Relaxed structures: P63/mmc Co(0001) on Fm-3m Au(111)

4 cells of Co(0001) on 3 of Au(111), with [2-1-10] along [1-21]; the film is strained by +2.1% and +2.1% in the plane and −2.3% along its normal. The learned potential PET-MAD placed the film on the substrate, for up to three pairs of terminations. DFT then relaxed up to 6 Å on each side of the interface, with the rest of the substrate held and the rest of the film rigid, and the same atoms of each slab alone.

The interface (Au15Co24), relaxed in r2SCAN+rVV10:
39
Lattice="0 5.0357 0 -4.361 -2.5178 0 0 0 35.84" pbc="T T F"
Au -4.359 -0.842 7.099
Au -2.906 1.676 7.099
Au -1.452 4.194 7.099
Au -2.907 -0.004 9.527
Au -1.454 2.514 9.527
Au 0 5.032 9.527
Au -2.907 -1.679 11.898
Au -1.454 0.839 11.898
Au 0 3.357 11.898
Au -2.905 1.703 14.251
Au -0.018 1.672 14.253
Au -1.433 4.186 14.251
Au -2.903 0.005 16.536
Au -4.36 -2.513 16.677
Au -1.451 2.524 16.7
Co -0.731 1.252 18.945
Co -2.931 2.527 18.945
Co -0.728 3.798 18.95
Co -2.918 0.01 19.045
Co -3.649 -1.258 20.892
Co -1.457 0.009 20.893
Co -3.647 1.276 20.893
Co -1.464 2.526 20.873
Co -2.914 0.017 22.925
Co -0.734 1.279 22.932
Co -2.91 2.536 22.932
Co -0.733 3.793 22.932
Co -3.64 -1.242 24.874
Co -1.46 0.016 24.874
Co -3.64 1.275 24.874
Co -1.46 2.534 24.874
Co -2.914 0.016 26.829
Co -0.733 1.276 26.829
Co -2.914 2.534 26.829
Co -0.733 3.793 26.829
Co -3.64 -1.242 28.784
Co -1.46 0.016 28.784
Co -3.64 1.275 28.784
Co -1.46 2.534 28.784

The strained slab of P63/mmc Co(0001) alone (Co24), relaxed in r2SCAN+rVV10:
24
Lattice="0 5.0357 0 -4.361 -2.5178 0 0 0 23.04" pbc="T T F"
Co -2.918 0.009 6.623
Co -0.738 1.268 6.623
Co -2.918 2.527 6.623
Co -0.738 3.786 6.623
Co -3.651 -1.259 8.518
Co -1.47 0 8.518
Co -3.651 1.259 8.518
Co -1.47 2.518 8.518
Co -2.912 0.02 10.554
Co -0.732 1.279 10.554
Co -2.912 2.538 10.554
Co -0.732 3.797 10.554
Co -3.643 -1.247 12.498
Co -1.463 0.012 12.498
Co -3.643 1.271 12.498
Co -1.463 2.53 12.498
Co -2.917 0.012 14.453
Co -0.736 1.271 14.453
Co -2.917 2.53 14.453
Co -0.736 3.789 14.453
Co -3.643 -1.247 16.408
Co -1.463 0.012 16.408
Co -3.643 1.271 16.408
Co -1.463 2.53 16.408
